Relaxed surfaces of Pt3Si (C2/m)

Miller indices refer to the conventional cell with roughly a = 7.8 Å, b = 7.8 Å, c = 5.4 Å, beta = 133.9°. A slab's termination, or an adsorbate's site, needn't be the most stable one. Unless it was free, the lattice is the bulk crystal's, which may come from another functional.

A (110) slab (12 Pt and 4 Si atoms), relaxed in r2SCAN:
16
Lattice="5.3905 0 0 2.6192 4.8317 0 0 0 21.6946" pbc="T T F"
Pt 5.147 4.45 7.261
Pt 5.274 0.279 7.475
Si 4.131 2.36 7.493
Pt 1.775 2.406 7.566
Si 1.043 0.94 9.452
Pt 3.38 0.963 9.546
Pt 5.3 3.083 9.613
Pt 2.598 3.669 10.043
Pt 5.412 1.162 11.651
Pt 2.71 1.749 12.082
Pt 4.629 3.869 12.149
Si 6.967 3.892 12.242
Pt 6.235 2.426 14.129
Si 3.878 2.472 14.202
Pt 2.736 4.553 14.219
Pt 2.863 0.381 14.434

A (110) slab with H added as an adsorbate (1 H, 36 Pt and 12 Si atoms), relaxed in r2SCAN with the first 24 atoms held:
49
Lattice="8.0096 4.8317 0 -8.1618 4.8317 0 0 0 21.6946" pbc="T T F"
Pt -5.634 4.45 6.011
Pt -0.244 4.45 6.011
Pt 5.147 4.45 6.011
Pt -0.116 0.279 6.225
Si -1.259 2.36 6.243
Pt -2.888 5.11 6.225
Pt 2.503 5.11 6.225
Si -4.03 7.192 6.243
Si 1.36 7.192 6.243
Pt -3.616 2.406 6.316
Pt 1.775 2.406 6.316
Pt -0.997 7.237 6.316
Si 1.043 0.94 8.202
Si -1.729 5.771 8.202
Si 3.662 5.771 8.202
Pt -4.781 5.795 8.296
Pt 0.609 5.795 8.296
Pt 6 5.795 8.296
Pt -0.091 3.083 8.363
Pt -2.862 7.914 8.363
Pt 2.528 7.914 8.363
Pt -2.792 3.669 8.793
Pt 2.598 3.669 8.793
Pt -0.173 8.501 8.793
Pt 0.023 1.151 10.399
Pt -2.76 5.98 10.407
Pt 2.63 5.988 10.4
Pt -2.688 1.731 10.831
Pt 2.719 1.723 10.828
Pt -0.065 6.563 10.82
Pt -0.775 3.85 10.908
Pt -6.164 3.876 10.918
Pt 4.627 3.854 10.89
Si -3.827 3.877 10.986
Si 1.57 3.877 10.985
Si -1.196 8.708 10.987
Si -1.506 2.436 12.948
Pt 0.853 2.404 12.86
Si 3.866 2.449 12.94
Pt -1.937 7.241 12.866
Pt 3.46 7.232 12.872
Si 1.102 7.292 12.932
Pt -2.647 4.521 12.966
Pt 2.739 4.534 12.96
Pt -0.046 9.371 12.969
Pt 0.096 5.203 13.173
Pt 5.479 5.187 13.187
Pt -5.298 5.194 13.268
H -5.042 5.175 14.807

A (110) slab with H added as an adsorbate (1 H, 36 Pt and 12 Si atoms), relaxed in r2SCAN with the first 24 atoms held:
49
Lattice="8.0096 4.8317 0 -8.1618 4.8317 0 0 0 21.6946" pbc="T T F"
Pt -5.634 4.45 6.011
Pt -0.244 4.45 6.011
Pt 5.147 4.45 6.011
Pt -0.116 0.279 6.225
Si -1.259 2.36 6.243
Pt -2.888 5.11 6.225
Pt 2.503 5.11 6.225
Si -4.03 7.192 6.243
Si 1.36 7.192 6.243
Pt -3.616 2.406 6.316
Pt 1.775 2.406 6.316
Pt -0.997 7.237 6.316
Si 1.043 0.94 8.202
Si -1.729 5.771 8.202
Si 3.662 5.771 8.202
Pt -4.781 5.795 8.296
Pt 0.609 5.795 8.296
Pt 6 5.795 8.296
Pt -0.091 3.083 8.363
Pt -2.862 7.914 8.363
Pt 2.528 7.914 8.363
Pt -2.792 3.669 8.793
Pt 2.598 3.669 8.793
Pt -0.173 8.501 8.793
Pt 0.018 1.16 10.399
Pt -2.76 5.977 10.412
Pt 2.633 5.985 10.399
Pt -2.689 1.741 10.831
Pt 2.706 1.73 10.823
Pt -0.066 6.566 10.823
Pt -6.167 3.868 10.895
Pt -0.794 3.854 10.906
Pt 4.627 3.855 10.886
Si -3.829 3.889 10.993
Si 1.557 3.878 10.985
Si -1.194 8.718 10.995
Pt 0.89 2.416 12.884
Si 3.882 2.482 12.917
Pt -1.914 7.249 12.867
Pt 3.448 7.232 12.855
Si 1.089 7.296 12.937
Si -1.463 2.421 12.952
Pt -2.609 4.509 13.008
Pt 2.744 4.552 12.955
Pt -0.02 9.392 12.97
Pt -5.266 5.21 13.246
Pt 0.102 5.192 13.172
Pt 5.493 5.187 13.174
H -3.936 4.655 14.213

A (110) slab with H added as an adsorbate (1 H, 36 Pt and 12 Si atoms), relaxed in r2SCAN with the first 24 atoms held:
49
Lattice="8.0096 4.8317 0 -8.1618 4.8317 0 0 0 21.6946" pbc="T T F"
Pt -5.634 4.45 6.011
Pt -0.244 4.45 6.011
Pt 5.147 4.45 6.011
Pt -0.116 0.279 6.225
Si -1.259 2.36 6.243
Pt -2.888 5.11 6.225
Pt 2.503 5.11 6.225
Si -4.03 7.192 6.243
Si 1.36 7.192 6.243
Pt -3.616 2.406 6.316
Pt 1.775 2.406 6.316
Pt -0.997 7.237 6.316
Si 1.043 0.94 8.202
Si -1.729 5.771 8.202
Si 3.662 5.771 8.202
Pt -4.781 5.795 8.296
Pt 0.609 5.795 8.296
Pt 6 5.795 8.296
Pt -0.091 3.083 8.363
Pt -2.862 7.914 8.363
Pt 2.528 7.914 8.363
Pt -2.792 3.669 8.793
Pt 2.598 3.669 8.793
Pt -0.173 8.501 8.793
Pt 0.002 1.153 10.396
Pt -2.761 5.984 10.388
Pt 2.626 5.989 10.395
Pt -2.698 1.717 10.821
Pt 2.686 1.728 10.831
Pt -0.085 6.566 10.845
Pt 4.619 3.825 10.926
Pt -6.165 3.854 10.892
Pt -0.774 3.865 10.923
Si -3.824 3.873 10.97
Si 1.565 3.882 10.969
Si -1.205 8.71 10.976
Pt 0.807 2.445 12.863
Si -1.556 2.47 12.947
Pt -2.063 7.273 12.915
Si 1.148 7.333 12.924
Pt 3.485 7.272 12.89
Si 3.737 2.484 12.983
Pt -2.71 4.551 12.959
Pt 2.662 4.6 12.965
Pt -0.085 9.376 12.963
Pt -5.373 5.195 13.199
Pt 5.431 5.222 13.197
Pt 0.055 5.284 13.291
H -1.202 6.262 14.052

A (110) slab with S added as an adsorbate (36 Pt, 1 S and 12 Si atoms), relaxed in r2SCAN with the first 24 atoms held:
49
Lattice="8.0096 4.8317 0 -8.1618 4.8317 0 0 0 21.6946" pbc="T T F"
Pt -5.634 4.45 6.011
Pt -0.244 4.45 6.011
Pt 5.147 4.45 6.011
Pt -0.116 0.279 6.225
Si -1.259 2.36 6.243
Pt -2.888 5.11 6.225
Pt 2.503 5.11 6.225
Si -4.03 7.192 6.243
Si 1.36 7.192 6.243
Pt -3.616 2.406 6.316
Pt 1.775 2.406 6.316
Pt -0.997 7.237 6.316
Si 1.043 0.94 8.202
Si -1.729 5.771 8.202
Si 3.662 5.771 8.202
Pt -4.781 5.795 8.296
Pt 0.609 5.795 8.296
Pt 6 5.795 8.296
Pt -0.091 3.083 8.363
Pt -2.862 7.914 8.363
Pt 2.528 7.914 8.363
Pt -2.792 3.669 8.793
Pt 2.598 3.669 8.793
Pt -0.173 8.501 8.793
Pt -0.007 1.165 10.416
Pt -2.77 5.983 10.396
Pt 2.619 5.975 10.428
Pt -2.709 1.722 10.813
Pt 2.668 1.742 10.834
Pt -0.073 6.552 10.834
Pt -6.175 3.865 10.882
Pt -0.795 3.87 10.945
Si 1.533 3.875 10.946
Pt 4.564 3.851 10.898
Si -3.826 3.888 10.992
Si -1.24 8.702 10.95
Si -1.653 2.434 12.932
Pt 0.717 2.366 12.911
Si 3.906 2.409 12.91
Pt -1.928 7.275 12.861
Pt 3.464 7.257 12.868
Si 1.113 7.411 12.919
Pt -0.116 9.402 12.949
Pt 2.704 4.494 13.021
Pt -2.684 4.571 12.985
Pt -5.349 5.202 13.193
Pt 5.396 5.172 13.2
Pt 0.032 5.403 13.321
S 1.139 3.894 14.66

A (110) slab with S added as an adsorbate (36 Pt, 1 S and 12 Si atoms), relaxed in r2SCAN with the first 24 atoms held:
49
Lattice="8.0096 4.8317 0 -8.1618 4.8317 0 0 0 21.6946" pbc="T T F"
Pt -5.634 4.45 6.011
Pt -0.244 4.45 6.011
Pt 5.147 4.45 6.011
Pt -0.116 0.279 6.225
Si -1.259 2.36 6.243
Pt -2.888 5.11 6.225
Pt 2.503 5.11 6.225
Si -4.03 7.192 6.243
Si 1.36 7.192 6.243
Pt -3.616 2.406 6.316
Pt 1.775 2.406 6.316
Pt -0.997 7.237 6.316
Si 1.043 0.94 8.202
Si -1.729 5.771 8.202
Si 3.662 5.771 8.202
Pt -4.781 5.795 8.296
Pt 0.609 5.795 8.296
Pt 6 5.795 8.296
Pt -0.091 3.083 8.363
Pt -2.862 7.914 8.363
Pt 2.528 7.914 8.363
Pt -2.792 3.669 8.793
Pt 2.598 3.669 8.793
Pt -0.173 8.501 8.793
Pt -0.01 1.157 10.39
Pt 2.64 5.949 10.438
Pt -2.771 5.995 10.39
Pt 2.695 1.73 10.825
Pt -0.081 6.535 10.813
Pt -2.725 1.761 10.895
Pt -6.164 3.835 10.885
Pt -0.798 3.843 10.878
Si 1.535 3.867 10.944
Si -3.832 3.911 10.957
Pt 4.62 3.867 10.967
Si -1.199 8.706 10.957
Pt -1.908 7.239 12.85
Pt 0.895 2.434 12.884
Si -1.44 2.5 12.93
Pt 3.167 7.348 12.924
Pt -0.038 9.438 12.941
Si 3.895 2.392 12.952
Pt -2.69 4.516 12.95
Si 0.83 7.273 12.961
Pt 2.724 4.452 13.081
Pt 0.021 5.115 13.203
Pt -5.345 5.212 13.197
Pt 5.599 5.217 13.298
S 3.828 5.883 14.548
